Relaxed structures: P21/m HfS3(001) on P63mc ZnO(11-20)

3 cells of HfS3(001) on 2 of ZnO(11-20), with [100] along [0001]; the film is strained by +3.9% and +2.1% in the plane and −1.8% along its normal. The learned potential PET-MAD placed the film on the substrate, for up to three pairs of terminations. DFT then relaxed up to 6 Å on each side of the interface, with the rest of the substrate held and the rest of the film rigid, and the same atoms of each slab alone.

The strained slab of P21/m HfS3(001) alone (18 Hf and 54 S atoms), relaxed in r2SCAN+rVV10:
72
Lattice="5.2019 0 0 0 11.1961 0 0 0 38.4" pbc="T T F"
S 0.317 2.978 7.569
S 2.397 2.971 7.566
S 0.317 6.71 7.569
S 2.397 6.703 7.565
S 0.318 10.442 7.569
S 2.397 10.435 7.565
Hf 1.359 1.109 9.084
Hf 1.359 4.841 9.084
Hf 1.359 8.573 9.084
S 3.96 1.108 9.975
S 3.96 4.84 9.976
S 3.96 8.572 9.976
S 1.358 2.975 10.9
S 1.358 6.707 10.901
S 1.358 10.439 10.901
Hf 3.959 2.973 11.792
Hf 3.959 6.705 11.792
Hf 3.959 10.437 11.792
S 2.921 1.13 13.304
S 4.994 1.092 13.305
S 4.994 4.824 13.305
S 2.921 4.862 13.304
S 2.921 8.594 13.304
S 4.994 8.556 13.305
S 1.182 2.958 16.325
S 4.311 2.981 16.341
S 1.182 6.69 16.325
S 4.311 6.713 16.341
S 1.182 10.422 16.325
S 4.311 10.445 16.341
Hf 0.152 1.104 17.846
Hf 0.152 4.836 17.846
Hf 0.152 8.569 17.846
S 2.755 1.107 18.738
S 2.755 4.839 18.738
S 2.755 8.571 18.738
S 0.155 2.97 19.66
S 0.155 6.702 19.66
S 0.155 10.434 19.66
Hf 2.756 2.973 20.554
Hf 2.756 6.705 20.554
Hf 2.756 10.437 20.554
S 1.717 1.13 22.066
S 3.79 1.092 22.067
S 3.79 4.824 22.067
S 1.717 4.862 22.066
S 1.717 8.594 22.066
S 3.79 8.556 22.067
S 3.107 2.981 25.104
S 5.181 2.958 25.087
S 3.107 6.713 25.104
S 5.181 6.69 25.087
S 3.107 10.445 25.104
S 5.181 10.422 25.087
Hf 4.15 1.104 26.609
Hf 4.15 4.836 26.609
Hf 4.15 8.569 26.609
S 1.553 1.103 27.497
S 1.553 4.835 27.497
S 1.553 8.567 27.497
S 4.155 2.969 28.414
S 4.155 6.701 28.414
S 4.155 10.433 28.414
Hf 1.552 2.97 29.306
Hf 1.552 6.702 29.306
Hf 1.552 10.434 29.306
S 0.51 1.114 30.813
S 2.583 1.093 30.823
S 0.51 4.846 30.813
S 2.583 4.825 30.823
S 0.51 8.578 30.813
S 2.583 8.557 30.823
